Relaxed structures from a DFT study of gaseous SiCl2(NiPr2); name: dichloro(diisopropylamido)silicon

They can include metastable forms and fragments. An ion may have rearranged or come apart. Learned potentials proposed many of the starting structures.

The neutral form of SiCl2(NiPr2) (6 C, 2 Cl, 14 H, 1 N and 1 Si atoms, doublet), relaxed in ωB97X-D3(BJ):
24
pbc="F F F"
Si 0.268 1.957 -1.273
Cl -1.387 3.162 -1.018
Cl 1.908 3.072 -0.654
C -1.519 0.675 1.478
C -1.031 -0.089 0.245
C -2.138 -0.316 -0.787
N 0.172 0.531 -0.346
C 1.415 -0.273 -0.309
C 1.9 -0.478 1.126
C 1.283 -1.586 -1.085
H -0.702 0.793 2.205
H -1.885 1.676 1.21
H -2.342 0.128 1.965
H -0.713 -1.084 0.591
H -2.978 -0.866 -0.333
H -1.759 -0.902 -1.638
H -2.53 0.637 -1.171
H 2.183 0.327 -0.825
H 1.186 -1.077 1.714
H 2.033 0.493 1.626
H 2.864 -1.009 1.133
H 0.551 -2.267 -0.624
H 0.968 -1.393 -2.122
H 2.251 -2.111 -1.109

The cation of SiCl2(NiPr2) (6 C, 2 Cl, 14 H, 1 N and 1 Si atoms, charge +1, singlet), relaxed in ωB97X-D3(BJ):
24
pbc="F F F"
Si 0.221 2.068 -0.899
Cl -1.348 3.245 -1.011
Cl 1.882 2.847 -1.61
C -1.553 0.651 1.517
C -1.045 -0.093 0.285
C -2.101 -0.294 -0.797
N 0.191 0.561 -0.274
C 1.456 -0.258 -0.239
C 1.858 -0.558 1.202
C 1.313 -1.501 -1.111
H -0.756 0.765 2.266
H -1.946 1.648 1.264
H -2.375 0.084 1.977
H -0.7 -1.083 0.608
H -2.936 -0.885 -0.392
H -1.685 -0.838 -1.658
H -2.52 0.661 -1.149
H 2.24 0.374 -0.681
H 1.134 -1.213 1.708
H 1.966 0.367 1.788
H 2.828 -1.078 1.205
H 0.561 -2.201 -0.718
H 1.041 -1.235 -2.144
H 2.274 -2.035 -1.14

The anion of SiCl2(NiPr2) (6 C, 2 Cl, 14 H, 1 N and 1 Si atoms, charge -1, singlet), relaxed in ωB97X-D3(BJ):
24
pbc="F F F"
Si -0.491 2.162 -0.915
Cl 0.629 2.031 -2.848
Cl 1.068 3.398 0.104
C -1.787 0.327 1.504
C -1.077 -0.293 0.292
C -2.088 -0.729 -0.778
N -0.043 0.588 -0.251
C 1.327 0.088 -0.225
C 1.85 -0.115 1.204
C 1.513 -1.167 -1.089
H -1.053 0.595 2.279
H -2.31 1.25 1.205
H -2.526 -0.37 1.939
H -0.577 -1.209 0.651
H -2.83 -1.438 -0.368
H -1.567 -1.208 -1.622
H -2.624 0.15 -1.172
H 1.941 0.879 -0.678
H 1.286 -0.897 1.741
H 1.76 0.828 1.765
H 2.912 -0.417 1.196
H 0.93 -2.022 -0.703
H 1.185 -0.956 -2.118
H 2.573 -1.473 -1.114
